Relaxed point defects in Ba2LaBiO6 (P21/c)

Each is one defect in a periodic cell, named by the atoms that it adds and removes. Nearby atoms may have rearranged, and its site needn't be the most stable one. Unless it was free, the lattice is the bulk crystal's, which may come from another functional.

O in place of one Bi atom (Ba16Bi7La8O49, charge -3), loosely relaxed in r2SCAN:
80
Lattice="-6.2058 6.2196 8.7636 6.2058 6.2196 -8.7636 -6.2759 6.2196 -8.8061" pbc="T T T"
O -0.256 11.896 -15.247
O 1.179 10.701 -13.681
O -2.082 11.05 -12.756
Ba -0.212 9.878 -11.223
Ba -3.037 12.688 -11.117
O -3.548 15.612 -10.889
O -3.714 9.027 -10.812
O 2.571 9.237 -10.842
O -1.949 11.009 -9.238
O -1.494 8.049 -9.111
Bi -3.157 9.317 -8.794
Bi 3.065 9.342 -8.772
La -0.07 12.426 -8.69
O -4.485 13.915 -8.59
O -4.8 16.837 -8.554
O -4.825 10.594 -8.475
O 1.831 7.674 -8.363
O 1.452 10.657 -8.379
O -4.442 7.666 -8.295
O -2.613 9.554 -6.759
Ba -3.328 12.335 -6.685
Ba -6.269 15.333 -6.712
Ba 0.042 9.107 -6.629
Ba -3.251 6.119 -6.458
O -0.521 6.33 -6.466
O -6.635 12.561 -6.522
Ba -6.186 9.004 -6.404
O -0.7 12.634 -6.384
Ba 3.337 6.101 -6.245
O -5.712 5.768 -5.235
O -5.002 10.809 -4.78
O 1.135 10.801 -4.817
O 1.13 4.497 -4.729
O 1.597 7.511 -4.701
O -4.431 7.82 -4.651
O -4.594 13.726 -4.711
O -7.786 7.974 -4.467
Bi -0.048 6.213 -4.407
La -3.049 9.433 -4.413
Bi -6.27 12.452 -4.411
Bi -0.067 12.478 -4.372
La -3.132 15.492 -4.385
O -8.011 11.279 -4.233
O -1.757 4.956 -4.108
O -1.24 7.92 -4.055
O -7.503 14.146 -4.138
O -1.647 11.233 -3.833
Ba -6.173 8.808 -2.63
O 0.435 6.102 -2.343
Ba -3.197 6.424 -2.258
O -5.883 12.323 -2.345
Ba -0.069 3.282 -2.17
Ba -0.027 9.454 -2.171
O -5.749 6.248 -2.063
Ba -9.197 12.526 -2.149
Ba -3.177 12.565 -2.065
O -3.488 9.258 -2.044
O -1.86 4.76 -0.461
O -7.726 8.051 -0.403
O -1.489 1.769 -0.283
O -1.496 7.991 -0.265
O -1.727 10.951 -0.322
O -8.116 11.055 -0.133
La -12.417 12.445 -0.119
La -0.016 6.165 -0.038
Bi -9.342 9.346 -0.047
Bi -3.118 9.357 0.023
La -6.211 12.428 -0.034
O -4.45 7.747 0.416
O -4.668 10.732 0.357
O -2.631 3.331 2.011
Ba -3.101 6.111 2.147
Ba -6.219 9.24 2.109
O -8.978 9.27 2.054
O -2.653 9.426 2.079
O -4.679 7.519 3.927
La -3.155 3.189 4.332
La -3.169 9.274 4.41
O -7.535 7.927 4.868
O -5.629 6.157 6.448

O in place of one Bi atom (Ba16Bi7La8O49, charge -5), loosely relaxed in r2SCAN:
80
Lattice="-6.2058 6.2196 8.7636 6.2058 6.2196 -8.7636 -6.2759 6.2196 -8.8061" pbc="T T T"
O -0.515 12.273 -15.598
O 1.506 10.547 -13.411
O -1.969 10.919 -13.026
O -1.089 11.985 -12.556
Ba -0.024 10.049 -11.294
Ba -3.024 12.762 -11.156
O -3.685 8.995 -10.864
O -3.6 15.68 -10.865
O 2.6 9.198 -10.812
O -1.95 11.022 -9.341
O -1.45 8.069 -9.067
Bi -3.135 9.341 -8.824
Bi -3.16 15.545 -8.795
O -4.506 13.92 -8.68
O -4.825 10.606 -8.581
La -0.072 12.408 -8.648
O -4.321 7.644 -8.355
O 1.851 7.638 -8.378
O 1.462 10.621 -8.383
O -4.716 16.899 -8.435
O -2.585 9.693 -6.797
Ba 0.022 9.049 -6.661
Ba -3.365 12.372 -6.739
Ba 3.233 6.059 -6.485
O -0.432 6.226 -6.482
O -6.557 12.714 -6.512
Ba -3.337 5.946 -6.402
Ba -6.273 15.85 -6.426
O -0.782 12.776 -6.349
Ba -6.228 8.622 -6.244
O 1.133 10.823 -5.085
O -5.145 10.685 -4.766
O 1.248 4.491 -4.664
O 1.683 7.495 -4.708
O -4.25 7.62 -4.738
La -3.116 9.433 -4.479
O -4.395 13.459 -4.532
Bi 0.019 6.212 -4.416
Bi -0.028 12.433 -4.4
Bi -6.269 12.455 -4.428
La -3.051 15.394 -4.364
O -8.186 11.539 -4.334
O -1.188 7.946 -4.179
O -1.603 4.876 -4.136
O -7.658 8.399 -4.132
O -7.312 14.27 -4.102
O -1.607 11.149 -3.875
Ba -3.193 6.394 -2.429
O 0.405 6.192 -2.337
Ba -6.173 9.101 -2.274
O -5.978 12.161 -2.347
Ba -0.082 9.402 -2.176
Ba -0.041 3.376 -2.126
O -3.482 9.25 -2.092
Ba -9.158 12.507 -2.06
Ba -3.166 12.525 -2.121
O -5.589 6.501 -1.883
O -1.497 1.776 -0.401
O -1.863 4.773 -0.413
O -7.804 7.97 -0.386
O -1.702 10.865 -0.442
O -1.611 7.886 -0.34
O -7.979 10.917 -0.176
La -6.211 12.456 -0.054
Bi -3.111 3.1 -0.012
La -0.025 6.21 0.012
Bi -3.111 9.327 -0.006
O -4.626 10.772 0.287
O -4.543 7.852 0.515
O -2.609 3.21 2.025
Ba -3.074 6.098 2.048
O -8.964 9.182 2.041
Ba -6.212 9.29 2.14
O -2.676 9.45 2.059
O -4.638 7.49 3.833
La -3.174 3.289 4.346
La -3.167 9.133 4.392
O -7.371 7.834 5.063
O -5.462 5.908 6.323
La -6.138 6.26 8.627

O in place of one Bi atom (Ba16Bi7La8O49, charge +2, atomic moments summing to 2.6 μB), loosely relaxed in r2SCAN:
80
Lattice="-6.2058 6.2196 8.7636 6.2058 6.2196 -8.7636 -6.2759 6.2196 -8.8061" pbc="T T T"
O -0.557 12.433 -15.003
O -0.758 12.464 -13.552
O 1.436 10.788 -13.362
O -1.597 11.325 -13.188
O -1.508 13.669 -13.236
Ba -0.024 9.498 -10.993
O -3.532 9.337 -10.888
Ba -3.125 12.538 -10.922
O -3.531 15.442 -10.89
O 2.666 9.211 -10.837
O -1.53 8.016 -9.138
O -1.845 10.984 -9.079
Bi -3.142 9.331 -8.792
O -4.474 7.698 -8.458
O 1.748 7.719 -8.46
O -4.769 10.662 -8.494
O 1.469 10.669 -8.482
O -4.467 13.916 -8.514
O -4.776 16.883 -8.445
O -2.713 9.398 -6.719
Ba -3.18 6.103 -6.555
Ba 2.937 6.111 -6.631
Ba 0.012 9.201 -6.604
Ba -6.213 9.266 -6.589
Ba -3.223 12.331 -6.628
Ba -6.218 15.416 -6.578
O -0.432 6.252 -6.468
O -6.667 12.503 -6.488
O -0.49 12.558 -6.42
O -4.889 10.836 -4.763
O 1.347 10.844 -4.75
O 1.366 4.632 -4.721
O 1.536 7.62 -4.734
O -4.655 13.794 -4.724
O -4.599 7.68 -4.646
Bi -0.012 6.218 -4.382
La 3.064 9.338 -4.407
La -3.081 9.375 -4.398
Bi -6.241 12.428 -4.41
O -1.571 4.828 -4.069
O -1.372 7.806 -4.063
O -7.799 11.001 -4.124
O -7.571 14.072 -4.093
O -1.568 11.076 -4.009
O 0.452 6.173 -2.32
Ba -3.154 6.313 -2.256
O -5.832 12.32 -2.345
Ba -0.024 3.255 -2.159
O -5.934 6.212 -2.198
Ba -6.232 9.376 -2.218
Ba -0.028 9.368 -2.18
Ba -9.252 12.552 -2.214
O -3.52 9.301 -2.078
Ba -3.113 12.523 -2.147
O -1.808 4.742 -0.362
O -7.738 8.003 -0.336
O -1.502 7.999 -0.3
O -8.056 10.965 -0.336
O -1.783 10.977 -0.261
O -1.487 1.756 -0.239
La -12.459 12.436 -0.059
Bi -3.111 3.116 -0.005
La -0.02 6.22 -0.017
Bi -9.352 9.333 -0.027
Bi -3.108 9.33 -0.002
La -6.267 12.445 -0.045
La -6.244 6.23 0.069
O -4.45 7.724 0.307
O -4.728 10.678 0.279
O -2.688 3.226 2.069
Ba -3.121 6.13 2.133
O -8.937 9.388 2.054
O -2.7 9.381 2.081
Ba -6.198 9.271 2.17
O -4.604 7.584 4.079
Bi -6.19 6.219 4.403
La -9.279 9.266 4.379
La -3.113 9.313 4.365
O -7.521 7.82 4.8
O -5.722 6.121 6.476

O in place of one Bi atom (Ba16Bi7La8O49, charge -2, atomic moments summing to 0.9 μB), loosely relaxed in r2SCAN:
80
Lattice="-6.2058 6.2196 8.7636 6.2058 6.2196 -8.7636 -6.2759 6.2196 -8.8061" pbc="T T T"
O -0.604 12.244 -15.523
O 1.512 10.673 -13.322
La -3.183 9.311 -13.161
O -1.465 11.052 -12.642
O -0.37 11.986 -12.574
O 0.008 12.163 -11.202
Ba -3.055 12.724 -11.052
Ba 0.029 9.331 -10.951
O -3.613 9.189 -10.865
O 2.699 9.205 -10.862
O -3.653 15.582 -10.871
O -1.512 8.047 -9.081
O -1.92 11.022 -9.102
La -0.058 6.211 -8.755
Bi -3.184 9.339 -8.771
La -6.291 12.451 -8.783
La -0.099 12.437 -8.728
O 1.435 10.671 -8.553
O -4.382 13.844 -8.588
O 1.751 7.727 -8.485
O -4.841 10.612 -8.492
O -4.399 7.64 -8.429
O -4.754 16.84 -8.421
O -2.669 9.507 -6.73
Ba 3.114 6.15 -6.628
Ba 0.004 9.151 -6.624
Ba -3.282 12.271 -6.645
Ba -3.283 6.055 -6.489
O -6.656 12.69 -6.485
O -0.574 12.674 -6.496
O -0.464 6.252 -6.447
Ba -6.272 15.782 -6.436
Ba -6.23 8.611 -6.215
O 1.246 10.871 -4.987
O 1.605 7.578 -4.764
O 1.37 4.627 -4.682
O -4.312 7.558 -4.69
O -5.064 10.751 -4.683
O -4.527 13.665 -4.627
Bi 0.018 6.25 -4.374
La -3.12 9.368 -4.4
Bi -6.268 12.474 -4.435
O -1.241 7.917 -4.075
O -1.631 11.209 -4.083
O -7.979 11.281 -4.137
O -7.497 14.188 -4.095
O -1.573 4.898 -4.043
O -7.733 8.094 -4.049
Ba -3.343 6.29 -2.486
O 0.493 6.205 -2.311
Ba -6.334 9.472 -2.324
O -5.893 12.428 -2.327
Ba -0.074 9.422 -2.172
Ba -9.267 12.586 -2.162
Ba -3.127 12.575 -2.196
Ba -0.05 3.334 -2.118
O -3.632 9.159 -2.076
O -7.72 8.015 -0.468
O -1.818 10.915 -0.5
O -1.522 1.756 -0.378
O -1.866 4.807 -0.415
O -8.026 10.944 -0.375
O -1.523 7.992 -0.289
Bi -3.093 3.132 -0.033
Bi -9.353 9.323 -0.048
Bi -3.132 9.317 -0.038
O -4.499 7.717 0.341
O -4.708 10.707 0.276
O -2.665 3.198 2.019
O -8.855 9.327 2.006
Ba -3.09 6.12 2.093
O -2.735 9.485 2.071
Ba -6.132 9.261 2.176
O -4.537 7.575 3.947
Bi -6.189 6.253 4.325
La -9.238 9.249 4.334
La -3.151 3.205 4.354
O -7.366 7.929 4.795
O -5.63 6.043 6.348
La -6.19 6.204 8.686

O in place of one Bi atom (Ba16Bi7La8O49, charge -4, atomic moments summing to 0.9 μB), loosely relaxed in r2SCAN:
80
Lattice="-6.2058 6.2196 8.7636 6.2058 6.2196 -8.7636 -6.2759 6.2196 -8.8061" pbc="T T T"
O -0.463 12.299 -15.594
O 1.459 10.5 -13.368
O -1.851 11.081 -13.028
O -1.005 12.106 -12.567
Ba 0.034 9.89 -11.168
Ba -3.12 12.719 -11.08
O -3.658 9.09 -10.883
O -3.583 15.614 -10.889
O 2.621 9.193 -10.812
O -1.934 11.033 -9.321
O -1.437 8.101 -9.117
Bi -3.131 9.353 -8.825
O -4.466 13.886 -8.678
O -4.819 10.62 -8.557
La -0.067 12.422 -8.642
O 1.837 7.646 -8.397
O -4.326 7.658 -8.378
O 1.453 10.614 -8.397
O -4.735 16.858 -8.447
O -2.604 9.667 -6.791
Ba 0.01 9.061 -6.653
Ba -3.326 12.358 -6.72
Ba 3.246 6.139 -6.534
O -0.473 6.227 -6.479
O -6.577 12.732 -6.492
Ba -6.265 15.803 -6.454
Ba -3.401 5.959 -6.373
Ba -6.221 8.688 -6.345
O -0.728 12.782 -6.345
O 1.164 10.821 -5.086
O -5.162 10.672 -4.764
O 1.288 4.547 -4.653
O 1.624 7.534 -4.731
O -4.337 7.664 -4.72
La -3.117 9.428 -4.461
O -4.415 13.477 -4.549
Bi -0.008 6.226 -4.415
Bi -6.262 12.451 -4.418
La -3.041 15.395 -4.375
O -8.106 11.409 -4.291
O -1.238 7.932 -4.156
O -7.785 8.084 -4.226
O -1.605 4.872 -4.113
O -7.385 14.245 -4.061
O -1.598 11.163 -3.899
Ba -3.198 6.381 -2.411
Ba -6.193 9.012 -2.401
O 0.385 6.213 -2.328
O -5.956 12.202 -2.34
Ba -0.081 9.397 -2.173
Ba -0.049 3.386 -2.117
O -3.516 9.238 -2.077
Ba -3.166 12.528 -2.126
Ba -9.149 12.551 -2.111
O -5.631 6.384 -1.93
O -1.485 1.781 -0.371
O -1.867 4.784 -0.393
O -7.777 7.985 -0.417
O -1.727 10.891 -0.443
O -1.589 7.925 -0.302
O -8.016 10.948 -0.214
Bi -3.107 3.102 -0.008
La -0.033 6.223 0.027
Bi -9.352 9.325 -0.049
Bi -3.118 9.345 0.001
La -6.232 12.442 -0.042
O -4.639 10.776 0.304
O -4.518 7.83 0.498
O -2.62 3.197 2.03
O -8.958 9.201 2.029
Ba -3.074 6.097 2.076
Ba -6.202 9.302 2.147
O -2.684 9.488 2.08
O -4.565 7.496 3.893
La -3.184 3.258 4.341
Bi -6.203 6.219 4.375
La -3.162 9.197 4.381
O -7.334 7.859 5.045
O -5.443 5.899 6.324
La -6.132 6.238 8.617

Ba in place of one O atom (Ba17Bi8La8O47, charge +2), loosely relaxed in r2SCAN:
80
Lattice="-6.2058 6.2196 8.7636 6.2058 6.2196 -8.7636 -6.2759 6.2196 -8.8061" pbc="T T T"
O -0.63 12.476 -15.156
O 1.27 10.834 -13.635
La 2.957 9.368 -13.222
La -3.209 9.332 -13.11
Bi -0.046 12.372 -13.117
La -3.173 15.502 -13.115
O -1.599 10.981 -12.794
Ba 0.023 9.373 -11.031
Ba -3.096 12.564 -10.986
O -4.012 9.192 -10.905
O 2.808 9.387 -10.887
O -3.569 15.502 -10.845
O -1.554 10.945 -9.454
O -1.565 7.933 -9.279
Ba -5.814 9.864 -9.03
La -0.04 6.262 -8.764
Bi -3.15 15.538 -8.791
La -6.286 6.262 -8.726
Bi -2.835 9.425 -8.681
O 1.869 7.661 -8.629
O -4.319 13.737 -8.563
O 1.504 10.628 -8.461
O -4.835 16.821 -8.519
O -4.749 7.823 -8.013
Ba -3.159 6.132 -6.609
Ba 2.959 6.095 -6.576
O -2.294 9.437 -6.581
O -6.572 12.392 -6.581
Ba 0.248 9.248 -6.502
O -0.335 12.266 -6.523
Ba -6.356 15.57 -6.538
O -0.373 6.488 -6.429
Ba -3.067 12.478 -6.439
Ba -6.373 9.049 -5.973
O 1.223 4.564 -4.822
O -4.772 10.895 -4.757
O -4.818 13.914 -4.713
O -4.646 7.537 -4.629
O 1.465 10.889 -4.595
O 1.647 7.492 -4.493
Bi -6.249 12.408 -4.452
Bi -0.028 12.364 -4.456
La -3.041 9.28 -4.4
O -1.633 13.799 -4.447
O -1.693 4.914 -4.277
Bi -0.017 6.214 -4.342
O -7.72 10.918 -4.174
O -7.76 13.881 -4.193
O -1.511 10.978 -3.992
O -7.555 7.787 -3.939
O -1.266 7.805 -3.796
Ba -0.2 2.967 -3.067
O -5.665 6.022 -2.36
O -5.865 12.362 -2.366
O 0.388 5.814 -2.219
Ba -3.062 6.313 -2.2
Ba -0.009 9.649 -2.2
Ba -9.349 12.538 -2.239
Ba -3.125 12.524 -2.223
O -3.509 9.393 -2.067
Ba -6.237 9.498 -2.135
O -1.364 1.955 -0.454
O -7.667 8.045 -0.305
O -1.38 8.358 -0.296
O -8.092 11.008 -0.288
O -1.951 11.165 -0.2
O -1.861 4.923 -0.12
La -6.153 6.214 -0.067
La -0.141 6.649 -0.053
Bi -3.082 3.14 -0.025
Bi -3.165 9.444 0.005
O -4.29 7.674 0.233
O -4.88 10.631 0.27
Ba -6.226 9.18 2.025
O -8.98 9.339 2.025
O -2.746 3.023 2.084
O -2.785 9.433 2.086
Ba -3.126 6.112 2.215
O -4.839 7.693 3.975
O -5.881 6.307 6.41

Ba in place of one O atom (Ba17Bi8La8O47, charge +4), loosely relaxed in r2SCAN:
80
Lattice="-6.2058 6.2196 8.7636 6.2058 6.2196 -8.7636 -6.2759 6.2196 -8.8061" pbc="T T T"
Ba -0.875 11.681 -15.647
O 1.066 10.939 -13.752
O -1.716 11.386 -13.182
La 3.096 9.294 -13.108
O -3.513 9.27 -10.926
Ba -3.215 12.579 -10.866
Ba 0.04 9.287 -10.818
O 2.788 9.285 -10.798
O -3.647 15.509 -10.817
O -1.603 7.956 -9.066
O -1.713 10.901 -9.095
La -0.128 6.206 -8.758
Bi -3.149 9.345 -8.831
La -6.262 12.417 -8.796
Bi -3.23 15.592 -8.764
Bi 3.129 9.237 -8.7
O 1.547 7.836 -8.579
O -4.671 10.757 -8.605
O -4.58 7.759 -8.544
O -4.474 13.902 -8.502
O -4.938 16.975 -8.334
Ba -3.191 6.151 -6.671
Ba -6.206 9.443 -6.691
O -2.849 9.387 -6.73
Ba -0.095 9.349 -6.647
Ba -3.182 12.263 -6.605
Ba 2.362 6.338 -6.494
O -6.505 12.321 -6.462
O -0.582 12.601 -6.517
Ba -5.974 14.972 -6.534
O -0.38 6.33 -6.422
O -4.945 7.589 -5.077
O 1.418 10.884 -5.12
O 1.262 4.649 -4.638
O -4.896 10.804 -4.552
O -4.595 13.717 -4.603
O 1.366 7.715 -4.49
La 3.119 3.178 -4.438
La -3.179 9.286 -4.387
Bi -6.237 12.389 -4.371
Bi -0.137 6.225 -4.321
La 3.055 9.367 -4.332
O -7.541 14.077 -4.25
O -1.493 10.975 -4.163
O -1.643 4.797 -4.055
O -7.849 11.059 -4.14
Bi -6.181 6.302 -4.026
O -1.582 7.683 -3.981
O -7.538 7.842 -3.701
O 0.275 6.14 -2.266
O -5.988 12.441 -2.289
Ba -9.065 12.646 -2.331
Ba -0.011 3.325 -2.245
O -5.519 5.881 -2.19
Ba -0.097 9.277 -2.248
Ba -3.18 12.469 -2.235
O -3.552 9.231 -2.053
Ba -6.3 9.562 -2.086
Ba -2.923 6.213 -1.951
O -1.656 10.953 -0.492
O -1.534 1.543 -0.254
O -7.771 8.046 -0.281
O -8.155 11.014 -0.268
O -1.617 4.534 -0.11
O -1.55 7.938 -0.148
La -6.211 6.282 0.039
Bi -3.083 9.398 0.001
O -4.69 10.759 0.285
O -4.538 4.546 0.363
O -4.444 7.835 0.45
O -2.472 9.777 2.028
O -2.667 2.712 2.14
O -9.084 9.381 2.093
Ba -3.083 6.147 2.154
Ba -6.263 9.234 2.186
O -4.637 7.673 3.904
Bi -6.157 6.189 4.212
O -7.492 7.73 4.874
O -5.315 5.827 6.08
La -5.992 6.331 8.026

Ba in place of one O atom (Ba17Bi8La8O47, charge +3, atomic moments summing to 0.9 μB), loosely relaxed in r2SCAN:
80
Lattice="-6.2058 6.2196 8.7636 6.2058 6.2196 -8.7636 -6.2759 6.2196 -8.8061" pbc="T T T"
Ba -0.87 11.629 -15.573
O 1.105 10.796 -13.765
O -1.853 11.374 -13.175
La 3.054 9.322 -13.127
La -3.212 15.584 -13.124
O -3.53 9.268 -10.918
Ba 0.028 9.333 -10.857
Ba -3.188 12.583 -10.912
O 2.773 9.283 -10.799
O -3.696 15.525 -10.807
O -1.586 7.969 -9.088
O -1.725 10.915 -9.122
La -0.125 6.21 -8.763
Bi -3.141 9.348 -8.831
La -6.254 12.405 -8.807
Bi -3.222 15.583 -8.77
Bi 3.126 9.241 -8.703
O 1.562 7.823 -8.573
O -4.687 10.733 -8.585
O -4.551 7.743 -8.537
O -4.455 13.88 -8.497
O -4.928 16.952 -8.318
Ba -6.201 9.416 -6.665
O -2.794 9.429 -6.743
Ba -3.196 6.128 -6.646
Ba -0.07 9.341 -6.64
Ba -3.174 12.258 -6.607
Ba 2.377 6.325 -6.485
O -6.522 12.302 -6.465
O -0.582 12.609 -6.516
Ba -5.961 14.935 -6.548
O -0.388 6.327 -6.428
O -4.81 7.651 -5.105
O 1.402 10.895 -5.098
O 1.231 4.629 -4.654
O -4.911 10.794 -4.553
O -4.578 13.687 -4.619
O 1.363 7.711 -4.506
La 3.12 3.185 -4.432
La -3.175 9.285 -4.398
Bi -6.239 12.387 -4.371
Bi -0.138 6.221 -4.325
O -7.527 14.083 -4.243
O -1.657 4.808 -4.053
O -1.499 10.995 -4.148
O -7.871 11.091 -4.129
Bi -6.178 6.344 -4.04
O -1.562 7.694 -3.977
O -7.612 7.941 -3.683
Ba -0.025 3.31 -2.254
O 0.294 6.129 -2.273
Ba -0.11 9.293 -2.253
O -5.969 12.44 -2.29
Ba -9.083 12.662 -2.324
O -5.51 5.904 -2.159
Ba -3.172 12.484 -2.243
O -3.549 9.238 -2.052
Ba -6.299 9.563 -2.101
Ba -2.934 6.225 -1.964
O -1.664 10.96 -0.479
O -1.525 1.561 -0.254
O -7.762 8.052 -0.309
O -8.156 11.016 -0.289
O -1.537 7.939 -0.176
O -1.63 4.546 -0.132
La -6.212 6.282 0.03
Bi -3.079 9.394 0
O -4.688 10.756 0.301
O -4.546 4.537 0.385
O -4.432 7.827 0.455
O -2.465 9.73 2.024
O -2.672 2.737 2.136
O -9.036 9.355 2.075
Ba -3.088 6.138 2.166
Ba -6.258 9.227 2.185
O -4.643 7.666 3.911
Bi -6.168 6.202 4.223
O -7.504 7.741 4.873
O -5.344 5.86 6.114
La -5.999 6.314 8.079

Ba in place of one Bi atom (Ba17Bi7La8O48, charge -3), loosely relaxed in r2SCAN:
80
Lattice="-6.2058 6.2196 8.7636 6.2058 6.2196 -8.7636 -6.2759 6.2196 -8.8061" pbc="T T T"
O -0.896 12.828 -15.562
O 1.422 10.524 -13.927
O -1.986 10.963 -12.482
Ba -0.14 9.505 -10.989
Ba -3.15 12.647 -10.962
O -3.676 9.045 -10.83
O 2.582 9.278 -10.833
O -3.72 15.638 -10.825
O -1.866 10.964 -9.194
O -1.516 8.012 -9.074
La -0.037 6.243 -8.783
Bi -3.154 9.328 -8.797
Bi 3.085 9.328 -8.774
Bi -3.157 15.548 -8.795
La 6.169 6.237 -8.746
O 1.792 7.673 -8.453
O -4.793 10.645 -8.524
O -4.474 13.903 -8.487
O -4.444 7.692 -8.401
O -4.764 16.88 -8.421
O 1.492 10.615 -8.245
O -2.636 9.615 -6.764
Ba -6.218 15.318 -6.653
Ba -3.166 6.01 -6.625
Ba 2.948 6.071 -6.599
Ba -6.167 9.155 -6.61
Ba -3.134 12.342 -6.648
O -0.406 6.321 -6.473
Ba 0.002 9.195 -6.542
O -6.678 12.476 -6.498
O -0.454 12.515 -6.462
O -4.329 7.694 -5.115
O 1.178 4.501 -4.696
O 1.643 7.487 -4.665
O -5.043 10.737 -4.665
O 1.238 10.764 -4.701
O -4.545 13.63 -4.723
Ba -6.26 6.222 -4.416
Bi -0.02 6.218 -4.394
La -9.368 9.333 -4.415
La -3.131 9.342 -4.416
Bi -6.259 12.436 -4.414
Bi -0.018 12.437 -4.393
La -3.15 15.538 -4.41
O -7.478 14.133 -4.163
O -1.684 4.949 -4.123
O -1.217 7.935 -4.089
O -7.97 11.239 -4.101
O -1.67 11.171 -4.067
O -7.746 8.122 -3.643
O 0.366 6.116 -2.314
O -5.84 12.394 -2.33
Ba -0.038 3.242 -2.245
Ba -2.988 6.364 -2.186
Ba -0.083 9.513 -2.202
Ba -6.3 9.551 -2.17
Ba -9.386 12.535 -2.181
Ba -3.093 12.632 -2.227
O -3.593 9.142 -2.066
O -5.42 5.837 -2.032
O -1.526 1.823 -0.541
O -1.846 10.952 -0.466
O -7.754 7.997 -0.396
O -1.825 4.763 -0.33
O -1.479 8.011 -0.298
O -8.045 10.975 -0.339
La -6.204 6.2 -0.04
La 0.002 6.198 -0.002
Bi -3.122 9.328 -0.011
O -4.766 10.645 0.275
O -4.397 7.704 0.445
O -2.616 3.161 2.049
O -8.802 9.247 2
O -2.647 9.514 2.043
Ba -3.15 6.024 2.207
Ba -6.16 9.142 2.179
O -4.573 7.483 4.045
La -3.113 9.312 4.391
O -7.479 7.89 4.679
O -5.79 6.14 6.441

Ba in place of one Bi atom (Ba17Bi7La8O48, charge -2, atomic moments summing to 0.9 μB), loosely relaxed in r2SCAN:
80
Lattice="-6.2058 6.2196 8.7636 6.2058 6.2196 -8.7636 -6.2759 6.2196 -8.8061" pbc="T T T"
O -0.863 12.823 -15.55
O 1.407 10.54 -13.862
O -1.923 10.962 -12.573
Ba -0.106 9.472 -10.969
Ba -3.157 12.645 -10.959
O -3.657 9.078 -10.842
O 2.604 9.277 -10.842
O -3.702 15.621 -10.833
O -1.869 10.961 -9.196
O -1.522 8.007 -9.066
La -0.036 6.238 -8.783
La 6.174 6.237 -8.751
Bi -3.155 9.328 -8.796
Bi 3.084 9.327 -8.774
Bi -3.157 15.548 -8.795
O 1.785 7.677 -8.469
O -4.79 10.649 -8.528
O -4.474 13.902 -8.497
O -4.443 7.695 -8.396
O -4.758 16.882 -8.413
O 1.489 10.616 -8.265
O -2.656 9.58 -6.75
Ba -3.146 12.34 -6.653
Ba -6.227 15.316 -6.653
Ba -3.156 6.012 -6.631
Ba 2.96 6.088 -6.611
Ba -6.205 9.186 -6.623
Ba 0.006 9.19 -6.555
O -0.41 6.314 -6.472
O -6.673 12.469 -6.497
O -0.458 12.514 -6.453
O -4.39 7.696 -5.022
O 1.202 4.512 -4.692
O 1.641 7.494 -4.66
O -5.033 10.739 -4.659
O 1.243 10.774 -4.706
O -4.556 13.646 -4.731
Ba -6.259 6.22 -4.415
Bi -0.019 6.218 -4.393
La -3.112 9.369 -4.409
Bi -6.259 12.437 -4.414
Bi -0.018 12.438 -4.393
La -3.131 15.523 -4.413
O -7.486 14.135 -4.168
O -1.68 4.942 -4.125
O -1.24 7.924 -4.093
O -7.962 11.227 -4.095
O -1.669 11.162 -4.06
O -7.726 8.112 -3.72
O 0.371 6.121 -2.313
O -5.846 12.403 -2.33
Ba -0.042 3.244 -2.233
Ba -2.999 6.35 -2.173
Ba -0.08 9.495 -2.19
Ba -6.29 9.554 -2.174
Ba -9.374 12.538 -2.175
Ba -3.098 12.624 -2.209
O -3.581 9.156 -2.075
O -5.451 5.837 -2.043
O -1.524 1.821 -0.521
O -7.76 7.995 -0.41
O -1.839 10.949 -0.45
O -1.821 4.759 -0.317
O -1.481 8.008 -0.288
O -8.046 10.973 -0.331
La -6.211 6.199 -0.035
La -0.001 6.2 -0.001
Bi -3.122 9.328 -0.01
O -4.762 10.647 0.266
O -4.404 7.707 0.428
O -8.818 9.26 2.006
O -2.64 3.161 2.057
O -2.661 9.501 2.053
Ba -3.144 6.034 2.187
Ba -6.163 9.16 2.17
O -4.573 7.494 4.037
La -3.112 3.131 4.391
La -3.13 9.286 4.388
O -7.486 7.881 4.683
O -5.785 6.14 6.431
